Relaxed crystal structures

LiAgGa2S4 (Pc), relaxed in r2SCAN:
{"group": "Pc", "cell": {"a": 6.369, "b": 6.578, "c": 10.192, "beta": 128.67}, "sites": [["Li", "2a", 0, 0.1642, 0], ["Ag", "2a", 0.2597, 0.3352, 0.7536], ["Ga", "2a", 0.503, 0.1769, 0.5019], ["Ga", "2a", 0.7509, 0.3186, 0.2503], ["S", "2a", 0.1204, 0.3016, 0.2603], ["S", "2a", 0.3995, 0.1511, 0.0184], ["S", "2a", 0.6439, 0.3465, 0.7406], ["S", "2a", 0.8462, 0.1767, 0.4857]]}
